Relaxed structures: Im-3m Nb(110) on Cmcm BaZnOS(110)

16 cells of Nb(110) on 3 of BaZnOS(110), with [001] along [1-10]; the film is strained by +1.9% and −1.9% in the plane and +0.4% along its normal. The learned potential PET-MAD placed the film on the substrate, for up to three pairs of terminations. DFT then relaxed up to 6 Å on each side of the interface, with the rest of the substrate held and the rest of the film rigid, and the same atoms of each slab alone.

The interface (Ba30Nb80O30S30Zn30), relaxed in r2SCAN+rVV10:
200
Lattice="0 6.7132 0 -18.283 0 0 0 0 43.2" pbc="T T F"
S -16.76 3.465 6.975
S -10.666 3.465 6.975
S -4.572 3.465 6.975
Ba -13.713 2.953 7.556
Ba -7.618 2.953 7.556
Ba -1.524 2.953 7.556
Ba -16.76 0.067 8.219
Ba -10.665 0.067 8.219
Ba -4.571 0.067 8.219
S -13.714 6.024 8.309
S -7.619 6.024 8.309
S -1.525 6.024 8.309
Zn -16.76 3.237 9.238
Zn -10.666 3.237 9.238
Zn -4.571 3.237 9.238
O -15.222 2.078 9.72
O -12.211 2.082 9.721
O -9.127 2.078 9.72
O -6.116 2.082 9.721
O -3.033 2.078 9.72
O -0.022 2.082 9.721
Zn -13.713 0.824 10.043
Zn -7.619 0.824 10.043
Zn -1.525 0.824 10.043
S -16.759 5.017 10.794
S -10.665 5.017 10.794
S -4.571 5.017 10.794
Ba -13.712 3.988 11.168
Ba -7.618 3.988 11.168
Ba -1.523 3.988 11.168
Ba -16.761 1.367 11.947
Ba -10.666 1.367 11.947
Ba -4.572 1.367 11.947
S -13.714 0.287 12.296
S -7.62 0.287 12.296
S -1.526 0.287 12.296
Zn -16.759 4.467 13.061
Zn -10.665 4.467 13.061
Zn -4.571 4.467 13.061
O -15.236 3.259 13.431
O -12.189 3.259 13.431
O -9.142 3.259 13.431
O -6.094 3.259 13.431
O -3.047 3.259 13.431
O 0 3.259 13.431
Zn -13.712 2.05 13.801
Zn -7.618 2.05 13.801
Zn -1.524 2.05 13.801
S -16.759 6.209 14.584
S -10.665 6.209 14.584
S -4.571 6.209 14.584
Ba -13.712 5.146 14.909
Ba -7.618 5.146 14.909
Ba -1.524 5.146 14.909
Ba -16.759 2.523 15.712
Ba -10.665 2.523 15.712
Ba -4.571 2.523 15.712
S -13.712 1.46 16.038
S -7.618 1.46 16.038
S -1.524 1.46 16.038
Zn -16.759 5.619 16.82
Zn -10.665 5.619 16.82
Zn -4.571 5.619 16.82
O -15.236 4.41 17.191
O -12.189 4.41 17.191
O -9.142 4.41 17.191
O -6.094 4.41 17.191
O -3.047 4.41 17.191
O 0 4.41 17.191
Zn -13.712 3.202 17.561
Zn -7.618 3.202 17.561
Zn -1.524 3.202 17.561
S -16.759 0.647 18.343
S -10.665 0.647 18.343
S -4.571 0.647 18.343
Ba -13.712 6.297 18.669
Ba -7.618 6.297 18.669
Ba -1.524 6.297 18.669
Ba -16.759 3.675 19.472
Ba -10.665 3.675 19.472
Ba -4.571 3.675 19.472
S -13.712 2.611 19.798
S -7.618 2.611 19.798
S -1.524 2.611 19.798
Zn -4.568 0.008 20.637
Zn -16.753 0.104 20.574
Zn -10.669 0.081 20.588
O -15.252 5.567 20.809
O -12.191 5.586 20.827
O -9.131 5.644 20.89
O -6.128 5.587 20.911
O -0.01 5.648 20.913
O -3.018 5.582 20.99
Zn -13.711 4.385 21.205
Zn -7.66 4.382 21.227
Zn -1.48 4.375 21.233
Ba -13.684 0.752 22.3
S -4.578 1.645 22.332
Ba -7.61 0.731 22.447
S -16.695 1.597 22.409
S -10.684 1.624 22.4
Ba -1.536 0.691 22.556
Ba -16.743 4.979 23.225
S -1.407 3.824 23.409
S -7.661 3.998 23.427
S -13.736 4.487 23.436
Ba -10.685 4.996 23.408
Ba -4.509 4.635 23.564
Zn -4.703 1.339 24.69
Zn -15.984 1.429 24.837
Zn -11.301 1.52 24.788
Zn -13.682 2.868 24.941
Zn -8.805 2.83 24.991
Zn -0.14 2.774 24.982
O -16.42 4.746 25.798
O -11.792 4.669 25.818
O -5.985 4.718 25.751
O -2.955 4.674 25.793
O -9.447 6.171 25.764
O -0.498 6.329 25.786
Nb -18.031 1.178 26.943
Nb -8.933 1.173 26.916
Nb -13.456 1.277 26.891
Nb -6.601 2.984 26.874
Nb -15.8 3.091 26.93
Nb -11.196 3.067 26.943
Nb -2.18 3.085 26.909
Nb -6.584 6.307 26.935
Nb -2.246 6.277 26.914
Nb -18.16 4.747 27.047
Nb -15.74 6.305 26.985
Nb -11.266 6.291 26.989
Nb -13.535 4.727 27.098
Nb -8.871 4.694 27.072
Nb -4.389 1.335 27.201
Nb -4.471 4.643 27.187
Nb -15.787 1.332 29.294
Nb -11.218 1.321 29.31
Nb -6.663 1.308 29.314
Nb -2.039 1.324 29.286
Nb -18.074 2.975 29.305
Nb -13.503 2.973 29.303
Nb -8.925 2.954 29.309
Nb -15.793 4.665 29.324
Nb -11.212 4.653 29.336
Nb -2.074 4.653 29.323
Nb -18.084 6.349 29.331
Nb -8.906 6.333 29.318
Nb -13.497 6.376 29.346
Nb -4.354 2.974 29.417
Nb -6.666 4.651 29.351
Nb -4.344 6.358 29.42
Nb -18.051 1.31 31.655
Nb -13.48 1.31 31.655
Nb -8.909 1.31 31.655
Nb -4.338 1.31 31.655
Nb -15.765 2.988 31.655
Nb -11.194 2.988 31.655
Nb -6.624 2.988 31.655
Nb -2.053 2.988 31.655
Nb -18.051 4.666 31.655
Nb -13.48 4.666 31.655
Nb -8.909 4.666 31.655
Nb -4.338 4.666 31.655
Nb -15.765 6.345 31.655
Nb -11.194 6.345 31.655
Nb -6.624 6.345 31.655
Nb -2.053 6.345 31.655
Nb -15.765 1.308 34.013
Nb -11.195 1.308 34.013
Nb -6.624 1.308 34.013
Nb -2.053 1.308 34.013
Nb -18.051 2.986 34.013
Nb -13.48 2.986 34.013
Nb -8.909 2.986 34.013
Nb -4.338 2.986 34.013
Nb -15.765 4.664 34.013
Nb -11.195 4.664 34.013
Nb -6.624 4.664 34.013
Nb -2.053 4.664 34.013
Nb -18.051 6.343 34.013
Nb -13.48 6.343 34.013
Nb -8.909 6.343 34.013
Nb -4.338 6.343 34.013
Nb -18.051 1.304 36.246
Nb -13.48 1.304 36.246
Nb -8.91 1.304 36.246
Nb -4.339 1.304 36.246
Nb -15.766 2.982 36.246
Nb -11.195 2.982 36.246
Nb -6.624 2.982 36.246
Nb -2.054 2.982 36.246
Nb -18.051 4.66 36.246
Nb -13.48 4.66 36.246
Nb -8.91 4.66 36.246
Nb -4.339 4.66 36.246
Nb -15.766 6.339 36.246
Nb -11.195 6.339 36.246
Nb -6.624 6.339 36.246
Nb -2.054 6.339 36.246

The strained slab of Im-3m Nb(110) alone (Nb80), relaxed in r2SCAN+rVV10:
80
Lattice="0 6.7132 0 -18.283 0 0 0 0 22.4" pbc="T T F"
Nb -18.058 1.321 6.611
Nb -13.488 1.321 6.611
Nb -8.917 1.321 6.611
Nb -4.346 1.321 6.611
Nb -15.773 2.999 6.611
Nb -11.202 2.999 6.611
Nb -6.631 2.999 6.611
Nb -2.061 2.999 6.611
Nb -18.058 4.678 6.611
Nb -13.488 4.678 6.611
Nb -8.917 4.678 6.611
Nb -4.346 4.678 6.611
Nb -15.773 6.356 6.611
Nb -11.202 6.356 6.611
Nb -6.631 6.356 6.611
Nb -2.061 6.356 6.611
Nb -15.772 1.324 8.844
Nb -11.202 1.324 8.844
Nb -6.631 1.324 8.844
Nb -2.06 1.324 8.844
Nb -18.058 3.002 8.844
Nb -13.487 3.002 8.844
Nb -8.916 3.002 8.844
Nb -4.346 3.002 8.844
Nb -15.772 4.681 8.844
Nb -11.202 4.681 8.844
Nb -6.631 4.681 8.844
Nb -2.06 4.681 8.844
Nb -18.058 6.359 8.844
Nb -13.487 6.359 8.844
Nb -8.916 6.359 8.844
Nb -4.346 6.359 8.844
Nb -18.057 1.325 11.198
Nb -13.487 1.325 11.198
Nb -8.916 1.325 11.198
Nb -4.345 1.325 11.198
Nb -15.772 3.003 11.198
Nb -11.201 3.003 11.198
Nb -6.63 3.003 11.198
Nb -2.06 3.003 11.198
Nb -18.057 4.682 11.198
Nb -13.487 4.682 11.198
Nb -8.916 4.682 11.198
Nb -4.345 4.682 11.198
Nb -15.772 6.36 11.198
Nb -11.201 6.36 11.198
Nb -6.63 6.36 11.198
Nb -2.06 6.36 11.198
Nb -15.772 1.323 13.556
Nb -11.201 1.323 13.556
Nb -6.63 1.323 13.556
Nb -2.06 1.323 13.556
Nb -18.057 3.001 13.556
Nb -13.487 3.001 13.556
Nb -8.916 3.001 13.556
Nb -4.345 3.001 13.556
Nb -15.772 4.679 13.556
Nb -11.201 4.679 13.556
Nb -6.63 4.679 13.556
Nb -2.06 4.679 13.556
Nb -18.057 6.358 13.556
Nb -13.487 6.358 13.556
Nb -8.916 6.358 13.556
Nb -4.345 6.358 13.556
Nb -18.058 1.319 15.789
Nb -13.487 1.319 15.789
Nb -8.916 1.319 15.789
Nb -4.346 1.319 15.789
Nb -15.773 2.998 15.789
Nb -11.202 2.998 15.789
Nb -6.631 2.998 15.789
Nb -2.06 2.998 15.789
Nb -18.058 4.676 15.789
Nb -13.487 4.676 15.789
Nb -8.916 4.676 15.789
Nb -4.346 4.676 15.789
Nb -15.773 6.354 15.789
Nb -11.202 6.354 15.789
Nb -6.631 6.354 15.789
Nb -2.06 6.354 15.789
